Relaxed structures from a DFT study of an adlayer of dmap on Cu(111)

They can include metastable forms and reference structures, such as a clean host or a free molecule. Learned potentials proposed many of the starting structures, and made any amorphous part.

A slab (C15Cu64H36N3O3), relaxed in rev-vdW-DF2 with the first 32 atoms held:
121
Lattice="10.2041 0 0 -5.102 8.837 0 0 0 27.5" pbc="T T F"
Cu 1.276 0.736 6
Cu 3.826 0.736 6
Cu 6.378 0.736 6
Cu 8.929 0.736 6
Cu 0 2.946 6
Cu 2.551 2.946 6
Cu 5.102 2.946 6
Cu 7.653 2.946 6
Cu -1.276 5.155 6
Cu 1.275 5.155 6
Cu 3.826 5.155 6
Cu 6.378 5.155 6
Cu -2.551 7.364 6
Cu 0 7.364 6
Cu 2.551 7.364 6
Cu 5.102 7.364 6
Cu 0 0 8.083
Cu 2.551 0 8.083
Cu 5.102 0 8.083
Cu 7.653 0 8.083
Cu -1.276 2.209 8.083
Cu 1.275 2.209 8.083
Cu 3.826 2.209 8.083
Cu 6.378 2.209 8.083
Cu -2.551 4.418 8.083
Cu 0 4.418 8.083
Cu 2.551 4.418 8.083
Cu 5.102 4.418 8.083
Cu -3.827 6.628 8.083
Cu -1.276 6.628 8.083
Cu 1.276 6.628 8.083
Cu 3.826 6.628 8.083
Cu 2.502 1.477 10.147
Cu 5.078 1.503 10.129
Cu -1.292 3.687 10.142
Cu 3.813 3.705 10.134
Cu -2.601 5.894 10.148
Cu -1.276 8.095 10.141
Cu -0.01 1.477 10.182
Cu 7.654 1.493 10.153
Cu 1.238 3.722 10.166
Cu 6.369 3.694 10.184
Cu -0.006 5.913 10.153
Cu 2.548 5.902 10.184
Cu 5.082 5.884 10.156
Cu -3.85 8.141 10.152
Cu 1.258 8.091 10.151
Cu 3.781 8.124 10.183
Cu 3.788 0.754 12.139
Cu 6.341 0.758 12.125
Cu 2.522 2.95 12.139
Cu -1.318 5.193 12.143
Cu 5.094 7.374 12.143
Cu 8.91 0.702 12.247
Cu 5.055 2.897 12.194
Cu 0.028 3.01 12.191
Cu 7.628 2.974 12.216
Cu 1.244 5.146 12.248
Cu 3.78 5.174 12.244
Cu -2.586 7.374 12.168
Cu -0.106 7.434 12.25
Cu 6.405 5.204 12.298
Cu 2.576 7.412 12.266
Cu 1.282 0.731 12.374
O 1.191 6.71 13.631
O -1.124 2.215 13.652
O 5.069 4.33 13.663
H 5.231 1.827 14.624
N 1.233 0.716 14.658
H 1.338 2.789 14.737
H -2.059 8.452 14.712
H 3.225 1.391 14.788
H 6.793 2.63 14.827
H -4.214 7.497 14.751
H 4.512 8.483 14.77
H -0.574 4.435 14.855
C -0.738 2.299 15.018
C 5.071 3.93 15.039
C 2.616 0.542 15.128
H 1.896 4.641 15.126
C 1.13 6.654 15.056
C -4.66 8.42 15.142
C 0.744 1.988 15.212
C 5.763 2.592 15.209
H 3.125 5.92 15.236
H 0.745 8.773 15.173
H 4.013 3.818 15.347
H 6.659 5.325 15.338
H 0.097 6.366 15.339
H 2.452 8.314 15.328
H 8.858 1.572 15.592
C -0.993 3.702 15.563
C 2.116 5.624 15.562
C 1.431 8.038 15.641
H -2.064 3.893 15.676
H 5.064 5.933 15.845
C 5.728 5.043 15.863
H 2.644 0.496 16.237
H 0.949 2.011 16.307
H 5.789 2.291 16.266
H -4.663 8.38 16.253
H -0.517 3.844 16.548
H 2.094 5.561 16.66
H -0.682 7.545 17.111
N 1.36 8.041 17.102
N 6.067 4.67 17.235
H -2.39 5.833 17.242
H 4.739 0.437 17.447
H 3.332 8.689 17.41
H 7.227 1.171 17.558
H 4.271 3.625 17.611
C 0.013 8.237 17.608
C 7.415 0.09 17.75
C 6.91 5.682 17.851
C 4.881 4.43 18.046
H -3.808 6.666 17.959
H 4.239 5.337 18.137
H -0.015 8.03 18.689
H 2.274 8.769 18.839
H -2.985 5.35 18.854
H 5.184 4.12 19.057

A slab (C15Cu64H36N3O3), relaxed in rev-vdW-DF2 with the first 32 atoms held:
121
Lattice="10.2041 0 0 -5.102 8.837 0 0 0 27.5" pbc="T T F"
Cu 1.276 0.736 6
Cu 3.826 0.736 6
Cu 6.378 0.736 6
Cu 8.929 0.736 6
Cu 0 2.946 6
Cu 2.551 2.946 6
Cu 5.102 2.946 6
Cu 7.653 2.946 6
Cu -1.276 5.155 6
Cu 1.275 5.155 6
Cu 3.826 5.155 6
Cu 6.378 5.155 6
Cu -2.551 7.364 6
Cu 0 7.364 6
Cu 2.551 7.364 6
Cu 5.102 7.364 6
Cu 0 0 8.083
Cu 2.551 0 8.083
Cu 5.102 0 8.083
Cu 7.653 0 8.083
Cu -1.276 2.209 8.083
Cu 1.275 2.209 8.083
Cu 3.826 2.209 8.083
Cu 6.378 2.209 8.083
Cu -2.551 4.418 8.083
Cu 0 4.418 8.083
Cu 2.551 4.418 8.083
Cu 5.102 4.418 8.083
Cu -3.827 6.628 8.083
Cu -1.276 6.628 8.083
Cu 1.276 6.628 8.083
Cu 3.826 6.628 8.083
Cu 2.502 1.472 10.146
Cu 5.076 1.504 10.13
Cu 7.648 1.487 10.146
Cu 3.812 3.704 10.134
Cu -2.599 5.89 10.146
Cu -1.276 8.095 10.138
Cu -0.01 1.477 10.184
Cu -1.292 3.676 10.152
Cu 1.23 3.714 10.173
Cu 6.368 3.69 10.184
Cu -0.01 5.909 10.15
Cu 2.543 5.894 10.184
Cu 5.082 5.884 10.156
Cu -3.856 8.139 10.154
Cu 1.258 8.087 10.151
Cu 3.779 8.112 10.177
Cu 3.79 0.751 12.145
Cu 6.329 0.751 12.123
Cu 2.522 2.947 12.128
Cu -1.319 5.178 12.146
Cu 8.898 0.674 12.214
Cu 5.052 2.897 12.203
Cu 0.027 2.991 12.236
Cu 7.619 2.96 12.215
Cu 1.237 5.127 12.246
Cu 3.776 5.174 12.241
Cu -2.587 7.373 12.151
Cu -0.111 7.426 12.243
Cu 5.09 7.372 12.156
Cu 6.409 5.202 12.287
Cu 2.563 7.396 12.27
Cu 1.284 0.731 12.379
O -1.185 2.112 13.63
O 1.167 6.678 13.622
O 5.081 4.372 13.657
N 1.327 0.769 14.679
H 5.221 1.897 14.69
H 1.705 2.842 14.739
H -3.611 7.502 14.7
H -2.057 8.377 14.688
H 3.142 1.806 14.812
H 6.79 2.71 14.816
H 4.603 8.651 14.896
C -0.991 1.891 15.018
C 5.112 4.024 15.044
C 1.072 6.619 15.042
H 2.092 4.726 15.109
C -3.08 8.378 15.095
H 0.466 8.692 15.132
C 2.107 1.915 15.16
C 5.774 2.676 15.236
H 0.028 3.812 15.187
C -0.02 0.732 15.281
H 6.832 5.256 15.334
H 3.141 6.142 15.339
H 0.07 6.214 15.303
H 2.206 8.403 15.33
H 8.262 1.502 15.437
H 4.066 3.968 15.393
C 2.156 5.713 15.586
C 1.209 8.03 15.624
C -0.72 3.218 15.727
H 5.292 6.078 15.709
H -1.649 3.805 15.754
C 5.85 5.119 15.822
H -3.038 8.312 16.201
H 2.099 1.973 16.27
H 5.834 2.412 16.301
H 0.081 0.622 16.386
H 2.07 5.606 16.677
H -0.382 3.066 16.765
H -0.963 7.608 17.027
N 1.086 8.035 17.081
N 6.076 4.785 17.226
H 4.496 0.496 17.34
H -2.231 5.679 17.271
C -0.267 8.288 17.536
H 3.081 8.553 17.468
H 7.054 1.103 17.613
H 4.149 3.997 17.578
C 7.17 0.008 17.781
C -3.17 5.683 17.845
H -3.537 6.735 17.906
C 4.843 4.739 17.998
H 4.32 5.724 18.022
H -0.342 8.103 18.619
H -2.95 5.344 18.869
H 1.983 8.664 18.864
H 5.07 4.446 19.033

A slab (C15Cu64H36N3O3), relaxed in rev-vdW-DF2 with the first 32 atoms held:
121
Lattice="10.2041 0 0 -5.102 8.837 0 0 0 27.5" pbc="T T F"
Cu 1.276 0.736 6
Cu 3.826 0.736 6
Cu 6.378 0.736 6
Cu 8.929 0.736 6
Cu 0 2.946 6
Cu 2.551 2.946 6
Cu 5.102 2.946 6
Cu 7.653 2.946 6
Cu -1.276 5.155 6
Cu 1.275 5.155 6
Cu 3.826 5.155 6
Cu 6.378 5.155 6
Cu -2.551 7.364 6
Cu 0 7.364 6
Cu 2.551 7.364 6
Cu 5.102 7.364 6
Cu 0 0 8.083
Cu 2.551 0 8.083
Cu 5.102 0 8.083
Cu 7.653 0 8.083
Cu -1.276 2.209 8.083
Cu 1.275 2.209 8.083
Cu 3.826 2.209 8.083
Cu 6.378 2.209 8.083
Cu -2.551 4.418 8.083
Cu 0 4.418 8.083
Cu 2.551 4.418 8.083
Cu 5.102 4.418 8.083
Cu -3.827 6.628 8.083
Cu -1.276 6.628 8.083
Cu 1.276 6.628 8.083
Cu 3.826 6.628 8.083
Cu 5.07 1.494 10.125
Cu 7.647 1.491 10.145
Cu -1.286 3.676 10.148
Cu -2.574 5.903 10.108
Cu 5.065 5.884 10.131
Cu -3.849 8.141 10.147
Cu -1.276 8.096 10.144
Cu -0.014 1.476 10.178
Cu 2.494 1.493 10.19
Cu 1.254 3.701 10.214
Cu 3.791 3.695 10.15
Cu 6.364 3.676 10.166
Cu -0.004 5.898 10.151
Cu 2.541 5.892 10.185
Cu 1.26 8.083 10.15
Cu 3.778 8.118 10.173
Cu 6.327 0.747 12.116
Cu -1.337 5.184 12.14
Cu 5.091 7.351 12.132
Cu 3.781 0.723 12.151
Cu 8.884 0.679 12.198
Cu 5.094 2.932 12.182
Cu 0.018 2.993 12.229
Cu 7.584 2.995 12.24
Cu 1.229 5.139 12.242
Cu 6.38 5.202 12.165
Cu -2.589 7.364 12.175
Cu -0.093 7.414 12.238
Cu 2.527 2.917 12.278
Cu 3.848 5.197 12.253
Cu 2.561 7.389 12.271
Cu 1.245 0.705 12.384
O 8.948 2.165 13.587
O 3.96 3.703 13.704
O 1.166 6.645 13.651
H 4.227 8.275 14.581
N 0.928 0.538 14.716
H 6.187 2.431 14.675
H 5.711 7.309 14.71
H 4.751 1.405 14.761
H -2.36 8.289 14.794
H 5.954 4.922 14.869
H 2.884 1.215 15.042
C -1.065 2.094 14.995
H 1.028 2.597 14.983
H 1.323 4.461 14.956
C 0.849 6.547 15.045
C 4.359 3.513 15.063
H -0.957 4.244 15.136
H -0.257 6.49 15.124
C 5.21 8.218 15.069
C 5.234 2.283 15.211
C 2.275 0.333 15.263
C 0.389 1.768 15.322
H 0.899 8.696 15.282
H 8.482 1.292 15.387
H 4.438 5.643 15.459
H 2.445 7.854 15.535
H 7.663 3.562 15.591
C 5.105 4.758 15.561
C 1.477 5.304 15.641
C -1.458 3.411 15.651
H 3.433 3.377 15.659
C 1.365 7.804 15.749
H 2.556 5.461 15.757
H 5.074 8.147 16.169
H 5.456 2.081 16.269
H 2.235 0.187 16.363
H 0.48 1.696 16.431
H -2.879 5.773 16.46
H 1.055 5.069 16.63
H -1.177 3.428 16.717
N 5.636 4.608 16.915
H -0.808 7.136 17.149
N 1.202 7.766 17.201
C 6.584 5.654 17.264
H 4.489 0.066 17.368
H 6.1 6.641 17.436
H 6.917 0.952 17.629
C -0.183 7.907 17.622
H 3.108 8.548 17.603
H 3.94 3.647 17.731
C 4.597 4.505 17.93
C 2.058 8.729 17.876
H 3.96 5.419 17.986
H -3.088 5.377 18.189
H -0.252 7.776 18.712
H 5.064 4.354 18.914
H 1.96 8.608 18.966

A slab (C20Cu64H48N4O4), relaxed in rev-vdW-DF2 with the first 32 atoms held:
140
Lattice="10.2041 0 0 -5.102 8.837 0 0 0 27.5" pbc="T T F"
Cu 1.276 0.736 6
Cu 3.826 0.736 6
Cu 6.378 0.736 6
Cu 8.929 0.736 6
Cu 0 2.946 6
Cu 2.551 2.946 6
Cu 5.102 2.946 6
Cu 7.653 2.946 6
Cu -1.276 5.155 6
Cu 1.275 5.155 6
Cu 3.826 5.155 6
Cu 6.378 5.155 6
Cu -2.551 7.364 6
Cu 0 7.364 6
Cu 2.551 7.364 6
Cu 5.102 7.364 6
Cu 0 0 8.083
Cu 2.551 0 8.083
Cu 5.102 0 8.083
Cu 7.653 0 8.083
Cu -1.276 2.209 8.083
Cu 1.275 2.209 8.083
Cu 3.826 2.209 8.083
Cu 6.378 2.209 8.083
Cu -2.551 4.418 8.083
Cu 0 4.418 8.083
Cu 2.551 4.418 8.083
Cu 5.102 4.418 8.083
Cu -3.827 6.628 8.083
Cu -1.276 6.628 8.083
Cu 1.276 6.628 8.083
Cu 3.826 6.628 8.083
Cu 2.531 1.486 10.134
Cu 7.637 1.47 10.137
Cu 1.27 3.679 10.136
Cu 6.353 3.7 10.136
Cu -0.025 5.904 10.137
Cu 5.091 5.883 10.136
Cu -1.295 8.091 10.134
Cu 3.799 8.106 10.136
Cu -0.029 1.476 10.169
Cu 5.115 1.484 10.174
Cu -1.28 3.72 10.168
Cu 3.803 3.682 10.169
Cu -2.579 5.904 10.196
Cu 2.555 5.92 10.19
Cu -3.823 8.125 10.181
Cu 1.256 8.104 10.199
Cu 3.828 0.735 12.109
Cu 7.654 2.963 12.129
Cu 1.258 5.162 12.143
Cu 5.088 7.375 12.129
Cu 1.238 0.718 12.241
Cu 8.906 0.738 12.184
Cu 5.1 2.868 12.215
Cu -0.049 2.991 12.196
Cu 2.554 2.971 12.206
Cu 3.769 5.182 12.223
Cu 6.389 5.18 12.227
Cu 0.002 7.383 12.195
Cu 6.361 0.764 12.29
Cu -1.296 5.138 12.284
Cu 2.541 7.314 12.312
Cu -2.636 7.422 12.272
O 5.072 4.351 13.573
O 1.537 2.095 13.696
O -1.288 6.772 13.659
O 2.609 8.761 13.756
H -0.556 1.76 14.332
H 3.516 0.436 14.468
H 4.039 2.129 14.571
H 0.946 5.738 14.655
H 8.042 2.242 14.928
H 5.552 6.522 14.947
C 8.409 0.128 14.998
C 3.408 1.367 15.05
C 1.957 1.798 15.034
C 4.989 4.439 14.998
H 3.795 6.211 15.032
C -0.849 6.868 15.026
H 4.193 8.305 14.982
C 8.881 1.559 15.094
H 7.115 4.173 15.086
H -0.488 4.765 15.083
H -0.274 7.808 15.121
H 6.167 2.684 15.324
H 4.099 3.871 15.313
C 0.055 5.697 15.307
H 1.332 0.952 15.389
H 2.148 3.897 15.407
C 4.78 5.876 15.396
C 6.224 3.765 15.598
H -2.697 6.04 15.731
H 0.571 3.219 15.837
H -2.663 7.814 15.753
C 1.66 3.035 15.89
C -2.059 6.901 15.972
H 6.587 0.345 16.112
H 3.779 1.194 16.07
H -0.901 1.757 16.086
H 2.145 7.518 16.138
C 2.418 8.597 16.201
H 0.373 5.673 16.356
H 4.82 5.978 16.486
N 6.372 3.969 17.032
H -1.732 4.124 16.976
H 4.968 8.251 16.963
H 0.128 7.817 17.237
N 2.117 2.964 17.278
H 2.448 5.043 17.392
N -1.698 6.793 17.386
N 8.145 0.108 17.483
H 7.881 2.511 17.511
H 4.332 3.619 17.463
C 7.69 3.601 17.543
H 1.605 0.943 17.554
H 5.366 2.209 17.712
H 3.887 0.001 17.837
C 5.329 3.318 17.8
C -0.779 7.811 17.847
C 4.244 8.194 17.785
H 6.625 6.013 17.895
C 1.446 1.918 18.031
C 1.954 4.24 17.962
H 4.033 7.119 17.991
H 0.348 2.089 18.115
H 0.886 4.522 18.104
C -2.86 6.758 18.26
H -3.356 7.749 18.333
H 6.341 0.617 18.441
C 7.257 0.044 18.628
H 7.766 3.932 18.592
H 4.713 8.615 18.687
H 5.439 3.577 18.866
H -0.49 7.586 18.885
H 1.874 7.838 18.898
H 1.865 1.869 19.048
H 2.424 4.186 18.957
H -2.54 6.477 19.277
H 7.766 0.488 19.499

A slab (C20Cu64H48N4O4), relaxed in rev-vdW-DF2 with the first 32 atoms held:
140
Lattice="10.2041 0 0 -5.102 8.837 0 0 0 27.5" pbc="T T F"
Cu 1.276 0.736 6
Cu 3.826 0.736 6
Cu 6.378 0.736 6
Cu 8.929 0.736 6
Cu 0 2.946 6
Cu 2.551 2.946 6
Cu 5.102 2.946 6
Cu 7.653 2.946 6
Cu -1.276 5.155 6
Cu 1.275 5.155 6
Cu 3.826 5.155 6
Cu 6.378 5.155 6
Cu -2.551 7.364 6
Cu 0 7.364 6
Cu 2.551 7.364 6
Cu 5.102 7.364 6
Cu 0 0 8.083
Cu 2.551 0 8.083
Cu 5.102 0 8.083
Cu 7.653 0 8.083
Cu -1.276 2.209 8.083
Cu 1.275 2.209 8.083
Cu 3.826 2.209 8.083
Cu 6.378 2.209 8.083
Cu -2.551 4.418 8.083
Cu 0 4.418 8.083
Cu 2.551 4.418 8.083
Cu 5.102 4.418 8.083
Cu -3.827 6.628 8.083
Cu -1.276 6.628 8.083
Cu 1.276 6.628 8.083
Cu 3.826 6.628 8.083
Cu 5.081 1.464 10.146
Cu -1.297 3.694 10.136
Cu 1.269 3.698 10.136
Cu 3.807 3.693 10.133
Cu 6.371 3.698 10.14
Cu -2.566 5.881 10.148
Cu -3.854 8.113 10.135
Cu -1.285 8.112 10.136
Cu 1.252 8.111 10.131
Cu 3.816 8.117 10.141
Cu -0.019 1.465 10.152
Cu 2.534 1.473 10.213
Cu 7.643 1.484 10.214
Cu -0.028 5.9 10.219
Cu 2.537 5.882 10.151
Cu 5.073 5.902 10.221
Cu -0.006 2.946 12.112
Cu 5.101 2.936 12.108
Cu -2.583 7.356 12.099
Cu 2.522 7.361 12.114
Cu 1.27 0.755 12.25
Cu 6.38 0.751 12.225
Cu 2.522 2.916 12.212
Cu 7.629 2.931 12.241
Cu 1.236 5.173 12.245
Cu 6.333 5.173 12.245
Cu -0.015 7.353 12.224
Cu 5.073 7.354 12.235
Cu 3.789 0.743 12.256
Cu 8.879 0.763 12.268
Cu -1.269 5.173 12.263
Cu 3.833 5.177 12.265
O -2.417 4.325 13.732
O 2.694 4.279 13.702
O 4.949 8.768 13.728
O -0.222 8.678 13.758
H -2.508 7.159 14.235
H 4.702 2.471 14.287
H 2.751 7.338 14.4
H -0.093 3.027 14.473
H 2.449 0.076 14.605
H 5.17 4.188 14.565
H -0.078 4.775 14.849
H 7.674 0.218 14.867
C 4.558 3.352 14.943
C -2.206 7.963 14.939
C 3.107 3.785 14.985
C -2.023 3.878 15.042
C -0.701 8.128 14.992
C 4.586 8.32 15.044
C -0.511 3.803 15.143
H -0.214 7.141 15.132
C 3.085 8.112 15.119
H 2.458 2.919 15.231
H 7.743 2.87 15.194
H 5.115 7.364 15.243
H 3.665 5.665 15.83
H 0.973 0.779 15.944
H 4.915 3.09 15.946
H 6.588 5.109 15.889
H 1.916 5.332 15.932
H -2.619 7.701 15.922
H -0.682 1.398 16.026
C 2.925 4.878 16.045
C -0.072 0.485 16.127
H 5.823 0.533 16.071
H 4.134 1.098 16.117
C -2.563 4.831 16.12
H -1.967 5.752 16.068
H 2.776 7.786 16.121
C 4.767 0.2 16.174
H -0.209 3.577 16.176
H 0.392 6.58 17.039
H 6.893 2.438 17.054
H 1.806 2.788 17.272
N 3.172 4.39 17.402
N -2.412 4.303 17.478
N -0.594 8.403 17.47
N 4.879 8.751 17.476
H 7.993 0.571 17.679
H -3.271 8.273 17.688
C 6.832 3.253 17.789
H 5.784 3.626 17.808
C 0.384 7.376 17.796
C 2.056 3.627 17.937
H 4.34 6.079 17.884
H 1.412 7.788 17.878
H 1.136 4.243 18.07
C 8.931 0.555 18.248
H -1.878 6.202 18.216
H 3.758 1.358 18.279
C 3.552 5.451 18.325
C -4.097 8.718 18.256
C 4.449 0.547 18.546
H 9.183 1.607 18.518
C -2.539 5.364 18.469
H 6.626 5.758 18.531
H 1.321 0.893 18.592
H 2.703 6.118 18.591
H 5.441 1 18.768
H 7.064 2.83 18.779
H 0.133 6.915 18.764
H 2.329 3.213 18.92
H -4.254 8.106 19.16
H 3.654 8.83 19.18
H 3.931 5.007 19.26
H 4.086 0.064 19.468
H -2.265 4.977 19.464

A slab (C20Cu64H48N4O4), relaxed in rev-vdW-DF2 with the first 32 atoms held:
140
Lattice="10.2041 0 0 -5.102 8.837 0 0 0 27.5" pbc="T T F"
Cu 1.276 0.736 6
Cu 3.826 0.736 6
Cu 6.378 0.736 6
Cu 8.929 0.736 6
Cu 0 2.946 6
Cu 2.551 2.946 6
Cu 5.102 2.946 6
Cu 7.653 2.946 6
Cu -1.276 5.155 6
Cu 1.275 5.155 6
Cu 3.826 5.155 6
Cu 6.378 5.155 6
Cu -2.551 7.364 6
Cu 0 7.364 6
Cu 2.551 7.364 6
Cu 5.102 7.364 6
Cu 0 0 8.083
Cu 2.551 0 8.083
Cu 5.102 0 8.083
Cu 7.653 0 8.083
Cu -1.276 2.209 8.083
Cu 1.275 2.209 8.083
Cu 3.826 2.209 8.083
Cu 6.378 2.209 8.083
Cu -2.551 4.418 8.083
Cu 0 4.418 8.083
Cu 2.551 4.418 8.083
Cu 5.102 4.418 8.083
Cu -3.827 6.628 8.083
Cu -1.276 6.628 8.083
Cu 1.276 6.628 8.083
Cu 3.826 6.628 8.083
Cu 2.529 1.467 10.142
Cu 7.64 1.464 10.147
Cu -1.28 3.696 10.149
Cu 1.251 3.692 10.132
Cu 3.83 3.686 10.141
Cu 6.355 3.691 10.143
Cu -0.027 5.882 10.139
Cu 5.096 5.887 10.137
Cu -1.305 8.11 10.127
Cu 1.264 8.123 10.133
Cu 3.809 8.116 10.128
Cu -0.016 1.485 10.231
Cu 5.083 1.492 10.224
Cu -2.581 5.898 10.233
Cu 2.515 5.908 10.175
Cu -3.83 8.122 10.152
Cu 7.648 2.94 12.112
Cu 2.552 2.954 12.109
Cu -0.017 7.366 12.097
Cu 5.098 7.357 12.11
Cu 3.824 0.752 12.211
Cu 6.339 0.752 12.243
Cu 1.29 5.188 12.219
Cu 3.79 5.171 12.163
Cu 2.524 7.341 12.192
Cu 1.243 0.764 12.284
Cu 8.959 0.762 12.257
Cu -0.014 2.927 12.261
Cu 5.085 2.927 12.302
Cu -1.322 5.176 12.252
Cu 6.351 5.155 12.281
Cu -2.575 7.331 12.258
O 0.08 4.418 13.672
O -2.461 8.777 13.69
O 2.639 8.769 13.653
O 5.398 4.207 13.833
H -2.321 4.905 14.547
H 4.833 7.534 14.453
H 5.207 0.277 14.568
H 1.885 2.737 14.579
H 2.566 4.384 14.633
H 3.491 6.366 14.578
H 4.155 1.677 14.882
C 3.93 7.264 15.037
C 2.943 8.409 15.005
C -1.953 8.614 15.03
H 6.46 2.995 15.134
C 1.853 3.699 15.12
C 6.015 4.011 15.12
C 0.46 4.28 15.051
H 0.883 6.374 15.068
C 4.382 0.648 15.201
H 9.411 1.214 15.158
H 6.699 6.053 15.235
H -1.671 7.554 15.157
C 7.112 5.036 15.324
H -0.268 3.587 15.519
H 1.994 8.084 15.472
C 0.339 5.656 15.712
H -0.73 5.941 15.669
C 8.577 0.794 15.752
H 7.775 1.57 15.78
H -3.936 8.305 15.817
H 4.247 4.92 15.897
H 1.736 1.13 15.954
C 2.047 0.075 16.061
H 4.252 7.037 16.064
H 4.731 0.669 16.243
H 4.336 3.181 16.22
H 2.193 3.535 16.15
C 4.927 4.119 16.206
H -2.621 4.942 16.313
H 0.527 7.882 17.012
N 9.081 0.476 17.085
H 0.25 2.038 17.065
N 0.848 5.801 17.09
N -2.615 8.605 17.419
H 7.027 3.123 17.471
N 5.407 4.457 17.545
H -3.674 6.781 17.546
H 3.426 1.637 17.618
C 0.283 7.026 17.65
H 2.687 7.721 17.564
C -0.552 1.649 17.703
H 0.954 3.775 17.692
H -0.822 6.979 17.722
H -1.292 2.462 17.859
C 0.485 4.717 17.991
H 3.692 5.609 17.953
C 2.998 8.696 17.959
H 7.192 0.488 18.103
C 6.195 3.39 18.134
H -0.616 4.566 18.061
C 2.923 0.882 18.233
C -3.404 7.645 18.168
H 5.6 2.463 18.316
C 4.303 4.823 18.42
H 3.629 3.964 18.645
H -4.341 8.075 18.583
H -0.123 1.392 18.683
H 0.7 7.207 18.652
H 2.092 1.388 18.775
H 3.455 8.529 18.947
H 3.644 0.538 18.997
H 0.851 4.963 18.999
H -2.805 7.267 19.017
H 6.615 3.718 19.098
H 4.699 5.2 19.377

A slab (C20Cu64H48N4O4), relaxed in rev-vdW-DF2 with the first 32 atoms held:
140
Lattice="10.2041 0 0 -5.102 8.837 0 0 0 27.5" pbc="T T F"
Cu 1.276 0.736 6
Cu 3.826 0.736 6
Cu 6.378 0.736 6
Cu 8.929 0.736 6
Cu 0 2.946 6
Cu 2.551 2.946 6
Cu 5.102 2.946 6
Cu 7.653 2.946 6
Cu -1.276 5.155 6
Cu 1.275 5.155 6
Cu 3.826 5.155 6
Cu 6.378 5.155 6
Cu -2.551 7.364 6
Cu 0 7.364 6
Cu 2.551 7.364 6
Cu 5.102 7.364 6
Cu 0 0 8.083
Cu 2.551 0 8.083
Cu 5.102 0 8.083
Cu 7.653 0 8.083
Cu -1.276 2.209 8.083
Cu 1.275 2.209 8.083
Cu 3.826 2.209 8.083
Cu 6.378 2.209 8.083
Cu -2.551 4.418 8.083
Cu 0 4.418 8.083
Cu 2.551 4.418 8.083
Cu 5.102 4.418 8.083
Cu -3.827 6.628 8.083
Cu -1.276 6.628 8.083
Cu 1.276 6.628 8.083
Cu 3.826 6.628 8.083
Cu 5.09 1.463 10.144
Cu -1.3 3.697 10.134
Cu 1.266 3.702 10.142
Cu 3.805 3.699 10.13
Cu 6.372 3.698 10.133
Cu -2.564 5.883 10.146
Cu -3.849 8.115 10.13
Cu -1.28 8.111 10.133
Cu 1.254 8.111 10.135
Cu 3.817 8.12 10.14
Cu -0.023 1.467 10.154
Cu 2.518 1.487 10.199
Cu 7.626 1.474 10.228
Cu -0.016 5.899 10.228
Cu 2.534 5.881 10.157
Cu 5.079 5.9 10.221
Cu 5.087 2.938 12.103
Cu -0.015 2.953 12.12
Cu -2.559 7.377 12.1
Cu 2.543 7.366 12.108
Cu 3.788 0.755 12.205
Cu 2.531 2.946 12.207
Cu 7.636 2.928 12.216
Cu 6.326 5.176 12.237
Cu -0.025 7.351 12.233
Cu 5.079 7.361 12.217
Cu 6.354 0.744 12.287
Cu 1.291 0.772 12.255
Cu 8.877 0.764 12.27
Cu -1.243 5.189 12.267
Cu 1.236 5.169 12.283
Cu 3.85 5.177 12.282
O -2.567 4.467 13.638
O 2.59 4.42 13.713
O -5.04 8.812 13.684
O 0.113 8.623 13.779
H 2.4 7.258 14.339
H -3.306 6.923 14.422
H 2.332 1.956 14.63
H 4.045 2.41 14.62
H 7.615 2.091 14.736
H 5.959 2.739 14.693
H 7.598 0.137 14.831
H -2.649 8.528 14.834
C 7.491 4.197 15.036
C 0.544 8.092 15.048
C -4.802 8.362 15.029
C 3.092 2.561 15.149
C 2.71 4.021 15.092
H 4.61 5.003 15.121
H 0.118 7.072 15.145
C -3.402 7.776 15.12
C 2.051 8.003 15.084
C 6.927 2.81 15.21
H -0.624 3.743 15.158
H 4.666 7.569 15.252
H 6.787 4.944 15.448
H 1.716 4.17 15.554
C -1.362 4.329 15.739
H -1.034 5.398 15.701
H 9.26 1.092 15.844
H 5.191 1.185 15.825
C 3.724 4.941 15.783
H 3.275 5.95 15.81
H 0.78 1.471 15.87
C 0.048 0.661 16.043
H -3.171 7.411 16.131
H 2.421 7.705 16.074
C 5.088 0.153 16.165
H 3.203 2.188 16.175
H 6.813 2.535 16.265
H -1.102 8.785 16.272
H 5.637 6.118 17.045
H 0.618 3.251 17.097
N -1.388 3.813 17.104
N 4.2 4.569 17.131
N 0.092 0.163 17.418
H 0.86 6.803 17.411
N 5.769 0.056 17.454
H 2.195 0.212 17.492
H 6.823 4.263 17.594
H 8.201 0.248 17.681
H 2.625 3.272 17.714
C -0.07 3.863 17.692
H 0.339 4.893 17.74
C 4.846 5.746 17.706
H 5.434 2.098 17.869
H 4.125 6.576 17.852
C -2.367 4.468 17.952
H -2.228 5.574 18.005
C 1.327 0.393 18.139
C 3.161 4.159 18.066
C 0.485 7.596 18.074
C 9.128 0.44 18.238
H 2.424 4.968 18.264
H -0.587 7.375 18.294
C 5.341 1.117 18.357
H 1.416 1.426 18.546
H 9.085 1.489 18.603
H 4.281 0.998 18.681
H -0.093 3.46 18.716
H 5.288 5.497 18.683
H 3.636 3.902 19.026
H -2.282 4.068 18.975
H 1.047 7.545 19.02
H -3.705 8.536 18.996
H 4.04 8.616 19.122
H 5.972 1.109 19.26
